Relaxed structures: F-43m BP(110) on Fm-3m ZrO2(111)

4 cells of BP(110) on 5 of ZrO2(111), with [1-10] along [1-21]; the film is strained by −0.8% and −2.8% in the plane and +0.5% along its normal. The learned potential PET-MAD placed the film on the substrate, for up to three pairs of terminations. DFT then relaxed up to 6 Å on each side of the interface, with the rest of the substrate held and the rest of the film rigid, and the same atoms of each slab alone.

The interface (56 B, 70 O, 56 P and 35 Zr atoms), relaxed in r2SCAN+rVV10:
217
Lattice="0 6.2226 0 -8.9815 -3.1113 0 0 0 56" pbc="T T F"
O -8.979 -1.037 6.989
O -5.386 -1.037 6.989
O -7.182 2.074 6.989
O -3.59 2.074 6.989
O -1.793 5.186 6.989
Zr -7.187 -0.008 7.784
Zr -3.594 -0.008 7.784
Zr -5.391 3.103 7.784
Zr -1.798 3.103 7.784
Zr -0.002 6.214 7.784
O -7.183 -2.076 8.524
O -8.979 1.035 8.524
O -5.387 1.035 8.524
O -1.794 1.035 8.524
O -3.591 4.146 8.524
O -7.184 -0.002 9.931
O -3.592 -0.002 9.931
O -5.388 3.109 9.931
O -1.796 3.109 9.931
O 0.001 6.22 9.931
Zr -7.19 -2.076 10.677
Zr -5.393 1.035 10.677
Zr -1.801 1.035 10.677
Zr -3.597 4.146 10.677
Zr -0.004 4.146 10.677
O -5.388 -1.039 11.406
O -7.184 2.072 11.406
O -3.592 2.072 11.406
O 0.001 2.073 11.406
O -1.796 5.184 11.406
O -7.185 -2.074 12.876
O -5.389 1.037 12.876
O -1.796 1.037 12.876
O -3.593 4.148 12.876
O 0 4.148 12.876
Zr -5.389 -1.037 13.609
Zr -7.185 2.074 13.609
Zr -3.593 2.074 13.609
Zr 0 2.074 13.609
Zr -1.796 5.186 13.609
O -7.185 0 14.342
O -3.593 0 14.342
O 0 0 14.342
O -5.389 3.111 14.342
O -1.796 3.111 14.342
O -5.389 -1.037 15.809
O -7.185 2.074 15.809
O -3.593 2.074 15.809
O 0 2.074 15.809
O -1.796 5.186 15.809
Zr -7.185 0 16.542
Zr -3.593 0 16.542
Zr 0 0 16.542
Zr -5.389 3.111 16.542
Zr -1.796 3.111 16.542
O -7.185 -2.074 17.276
O -5.389 1.037 17.276
O -1.796 1.037 17.276
O -3.593 4.148 17.276
O 0 4.148 17.276
O -7.185 0 18.742
O -3.593 0 18.742
O 0 0 18.742
O -5.389 3.111 18.742
O -1.796 3.111 18.742
Zr -7.185 -2.074 19.476
Zr -5.389 1.037 19.476
Zr -1.796 1.037 19.476
Zr -3.593 4.148 19.476
Zr 0 4.148 19.476
O -5.389 -1.037 20.209
O -7.185 2.074 20.209
O -3.593 2.074 20.209
O 0 2.074 20.209
O -1.796 5.186 20.209
O -8.933 0.972 21.642
O -5.439 1.007 21.603
O -7.17 -2.074 21.686
O -1.773 1.073 21.674
O -3.623 4.195 21.714
Zr -7.207 2.092 22.338
Zr -5.37 -0.995 22.404
Zr -0.023 2.042 22.411
Zr -3.619 2.152 22.401
Zr -1.776 5.22 22.434
O -3.645 0.197 23.092
O -1.734 3.178 23.121
O -0.017 6.113 23.084
O -7.106 -0.032 23.242
O -5.437 2.937 23.187
O -5.055 -1.179 24.576
O -0.152 1.85 24.617
O -2.072 5.278 24.606
O -3.456 2.31 24.709
O -7.262 3.52 25.01
O -8.588 1.086 25.11
Zr -7.129 -0.458 25.315
Zr -3.718 0.315 25.285
Zr -1.534 3.163 25.325
Zr -5.346 3.14 25.487
Zr -0.233 6.064 25.505
O -5.673 1.099 25.611
O -1.791 1.2 26.451
O -6.01 -1.59 26.831
O -1.395 4.487 26.858
B -2.425 1.283 27.834
P -3.597 2.867 27.843
P -8.053 -0.293 27.94
P -3.56 -0.283 27.916
P -8.005 2.903 27.923
B -2.345 4.427 27.939
B -6.808 -1.77 28.035
B -7.098 1.296 28.263
P -1.29 1.301 29.486
B -4.602 2.866 29.546
P -5.739 -1.817 29.62
B -4.625 -0.266 29.553
P -5.728 1.303 29.571
B -0.176 2.859 29.582
P -1.293 4.41 29.588
B -0.153 5.967 29.572
B -2.371 1.297 31.142
B -6.867 -1.813 31.192
P -8.008 -0.262 31.163
P -3.51 -0.251 31.158
B -6.881 1.3 31.182
P -3.504 2.849 31.157
P -8.01 2.861 31.169
B -2.384 4.413 31.186
P -5.756 -1.812 32.784
B -4.62 -0.253 32.771
P -5.756 1.3 32.779
P -1.267 1.298 32.762
B -4.619 2.854 32.77
B -0.133 2.856 32.776
P -1.269 4.412 32.781
B -0.133 5.966 32.779
B -6.866 -1.809 34.383
P -8.004 -0.253 34.382
P -3.513 -0.253 34.382
B -6.866 1.302 34.383
B -2.376 1.302 34.383
P -8.004 2.858 34.382
P -3.513 2.858 34.382
B -2.376 4.414 34.383
P -5.758 -1.809 35.991
B -4.621 -0.253 35.991
P -5.758 1.302 35.991
P -1.268 1.302 35.991
B -4.621 2.858 35.991
B -0.13 2.858 35.991
P -1.268 4.414 35.991
B -0.13 5.969 35.991
B -6.866 -1.809 37.6
P -8.004 -0.253 37.6
P -3.513 -0.253 37.6
B -6.866 1.302 37.6
B -2.376 1.302 37.6
P -8.004 2.858 37.6
P -3.513 2.858 37.6
B -2.376 4.414 37.6
P -5.758 -1.809 39.208
B -4.621 -0.253 39.209
P -5.758 1.302 39.208
P -1.268 1.302 39.208
B -4.621 2.858 39.209
B -0.13 2.858 39.209
P -1.268 4.414 39.208
B -0.13 5.969 39.209
B -6.866 -1.809 40.818
P -8.004 -0.253 40.817
P -3.513 -0.253 40.817
B -6.866 1.302 40.818
B -2.376 1.302 40.818
P -8.004 2.858 40.817
P -3.513 2.858 40.817
B -2.376 4.414 40.818
P -5.758 -1.809 42.426
B -4.621 -0.253 42.426
P -5.758 1.302 42.426
P -1.268 1.302 42.426
B -4.621 2.858 42.426
B -0.13 2.858 42.426
P -1.268 4.414 42.426
B -0.13 5.969 42.426
B -6.866 -1.809 44.035
P -8.004 -0.253 44.035
P -3.513 -0.253 44.035
B -6.866 1.302 44.035
B -2.376 1.302 44.035
P -8.004 2.858 44.035
P -3.513 2.858 44.035
B -2.376 4.414 44.035
P -5.761 -1.809 45.647
B -4.622 -0.254 45.63
P -5.761 1.302 45.647
P -1.271 1.302 45.647
B -4.622 2.858 45.63
B -0.132 2.858 45.63
P -1.271 4.413 45.647
B -0.132 5.969 45.63
P -7.984 -0.254 47.248
P -3.494 -0.254 47.248
P -7.984 2.857 47.248
P -3.494 2.857 47.248
B -6.866 -1.81 47.275
B -6.866 1.301 47.275
B -2.375 1.301 47.275
B -2.375 4.412 47.275
B -4.875 -0.254 48.533
B -4.875 2.857 48.533
B -0.384 2.857 48.533
B -0.384 5.969 48.533
P -5.828 -1.81 49.024
P -5.828 1.301 49.024
P -1.337 1.301 49.024
P -1.337 4.413 49.024

The strained slab of F-43m BP(110) alone (56 B and 56 P atoms), relaxed in r2SCAN+rVV10:
112
Lattice="0 6.2226 0 -8.9815 -3.1113 0 0 0 34.56" pbc="T T F"
P -8.103 -0.241 6.651
P -3.612 -0.241 6.651
P -8.102 2.87 6.651
P -3.612 2.87 6.651
B -7.145 -1.797 7.149
B -7.145 1.314 7.15
B -2.654 1.315 7.15
B -2.654 4.426 7.149
P -5.753 -1.797 8.429
B -4.635 -0.241 8.416
P -5.753 1.314 8.429
P -1.262 1.314 8.429
B -4.635 2.87 8.416
B -0.144 2.87 8.417
P -1.262 4.426 8.429
B -0.145 5.981 8.417
P -8.016 -0.242 10.031
P -3.525 -0.241 10.03
P -8.016 2.87 10.03
P -3.525 2.87 10.03
B -6.88 -1.798 10.053
B -6.88 1.314 10.053
B -2.39 1.314 10.053
B -2.39 4.426 10.053
B -4.63 -0.241 11.648
B -4.63 2.87 11.647
B -0.139 2.87 11.647
B -0.139 5.981 11.647
P -5.765 -1.797 11.652
P -5.765 1.314 11.651
P -1.275 1.314 11.651
P -1.275 4.426 11.651
B -6.876 -1.797 13.257
P -8.014 -0.241 13.257
P -3.523 -0.241 13.257
B -6.876 1.315 13.257
B -2.385 1.315 13.257
P -8.014 2.87 13.257
P -3.523 2.87 13.257
B -2.385 4.426 13.257
P -5.768 -1.797 14.865
B -4.631 -0.241 14.866
P -5.768 1.315 14.865
P -1.277 1.315 14.865
B -4.631 2.87 14.866
B -0.14 2.87 14.866
P -1.277 4.426 14.865
B -0.14 5.981 14.866
B -6.876 -1.797 16.474
P -8.014 -0.241 16.474
P -3.523 -0.241 16.474
B -6.876 1.315 16.474
B -2.385 1.315 16.474
P -8.014 2.87 16.474
P -3.523 2.87 16.474
B -2.385 4.426 16.474
P -5.768 -1.797 18.083
B -4.631 -0.241 18.083
P -5.768 1.315 18.083
P -1.277 1.315 18.083
B -4.631 2.87 18.083
B -0.14 2.87 18.083
P -1.277 4.426 18.083
B -0.14 5.981 18.083
B -6.876 -1.797 19.692
P -8.014 -0.241 19.692
P -3.523 -0.241 19.692
B -6.876 1.315 19.692
B -2.385 1.315 19.692
P -8.014 2.87 19.692
P -3.523 2.87 19.692
B -2.385 4.426 19.692
P -5.768 -1.797 21.3
B -4.631 -0.241 21.301
P -5.768 1.315 21.3
P -1.277 1.315 21.3
B -4.631 2.87 21.301
B -0.14 2.87 21.301
P -1.277 4.426 21.3
B -0.14 5.981 21.301
B -6.876 -1.797 22.91
P -8.014 -0.241 22.909
P -3.523 -0.241 22.909
B -6.876 1.315 22.91
B -2.385 1.315 22.91
P -8.014 2.87 22.909
P -3.523 2.87 22.909
B -2.385 4.426 22.91
P -5.771 -1.797 24.522
B -4.632 -0.241 24.505
P -5.771 1.314 24.522
P -1.28 1.314 24.522
B -4.632 2.87 24.505
B -0.141 2.87 24.505
P -1.28 4.426 24.522
B -0.141 5.981 24.505
B -6.876 -1.798 26.15
P -7.994 -0.242 26.123
P -3.503 -0.242 26.123
B -6.876 1.313 26.15
B -2.385 1.313 26.15
P -7.994 2.869 26.123
P -3.503 2.869 26.123
B -2.385 4.424 26.15
B -4.884 -0.242 27.408
B -4.884 2.869 27.408
B -0.394 2.869 27.408
B -0.394 5.981 27.408
P -5.837 -1.798 27.899
P -5.837 1.314 27.899
P -1.347 1.313 27.899
P -1.347 4.425 27.899
